Relaxed crystal structures

Sr2Ga2Ge2O (P63/mmc), relaxed in r2SCAN+rVV10:
{"group": "P6_3/mmc", "cell": {"a": 4.237, "c": 19.265}, "sites": [["Sr", "2a", 0, 0, 0], ["Sr", "2b", 0, 0, 0.25], ["Ga", "4f", "1/3", "2/3", 0.1427], ["Ge", "4f", "1/3", "2/3", 0.6089], ["O", "2c", "1/3", "2/3", 0.25]]}

Ga2GeSiSe2 (R3m), relaxed in r2SCAN+rVV10:
{"group": "R3m", "cell": {"a": 3.831, "c": 33.392}, "sites": [["Ge", "3a", 0, 0, 0.1791], ["Ga", "3a", 0, 0, 0.2517], ["Se", "3a", 0, 0, 0.6183], ["Si", "3a", 0, 0, 0.8211], ["Ga", "3a", 0, 0, 0.7496], ["Se", "3a", 0, 0, 0.3829]]}

Ga2Ge2SeS (R3m), relaxed in r2SCAN+rVV10:
{"group": "R3m", "cell": {"a": 3.817, "c": 32.967}, "sites": [["Ge", "3a", 0, 0, 0.1805], ["Ga", "3a", 0, 0, 0.2539], ["Se", "3a", 0, 0, 0.621], ["Ge", "3a", 0, 0, 0.8202], ["Ga", "3a", 0, 0, 0.7468], ["S", "3a", 0, 0, 0.3847]]}

Ga2GeSiTe2 (R3m), relaxed in r2SCAN+rVV10:
{"group": "R3m", "cell": {"a": 4.014, "c": 34.964}, "sites": [["Ge", "3a", 0, 0, 0.1763], ["Ga", "3a", 0, 0, 0.2458], ["Te", "3a", 0, 0, 0.6156], ["Si", "3a", 0, 0, 0.8214], ["Ga", "3a", 0, 0, 0.7532], ["Te", "3a", 0, 0, 0.3833]]}

Ga2GeSiSe2 (R3m), relaxed in r2SCAN+rVV10:
{"group": "R3m", "cell": {"a": 3.827, "c": 66.877}, "sites": [["Si", "3a", 0, 0, 0.0176], ["Si", "3a", 0, 0, 0.9826], ["Ge", "3a", 0, 0, 0.6966], ["Ge", "3a", 0, 0, 0.3035], ["Ga", "3a", 0, 0, 0.7329], ["Ga", "3a", 0, 0, 0.2673], ["Se", "3a", 0, 0, 0.4162], ["Se", "3a", 0, 0, 0.5839], ["Se", "3a", 0, 0, 0.7986], ["Ga", "3a", 0, 0, 0.4821], ["Ga", "3a", 0, 0, 0.5185], ["Se", "3a", 0, 0, 0.8686]]}

Ga2GeSiSe2 (R-3m), relaxed in r2SCAN+rVV10:
{"group": "R-3m", "cell": {"a": 3.833, "c": 66.817}, "sites": [["Ge", "6c", 0, 0, 0.34], ["Ga", "6c", 0, 0, 0.3762], ["Se", "6c", 0, 0, 0.0595], ["Se", "6c", 0, 0, 0.4418], ["Ga", "6c", 0, 0, 0.1251], ["Si", "6c", 0, 0, 0.1609]]}
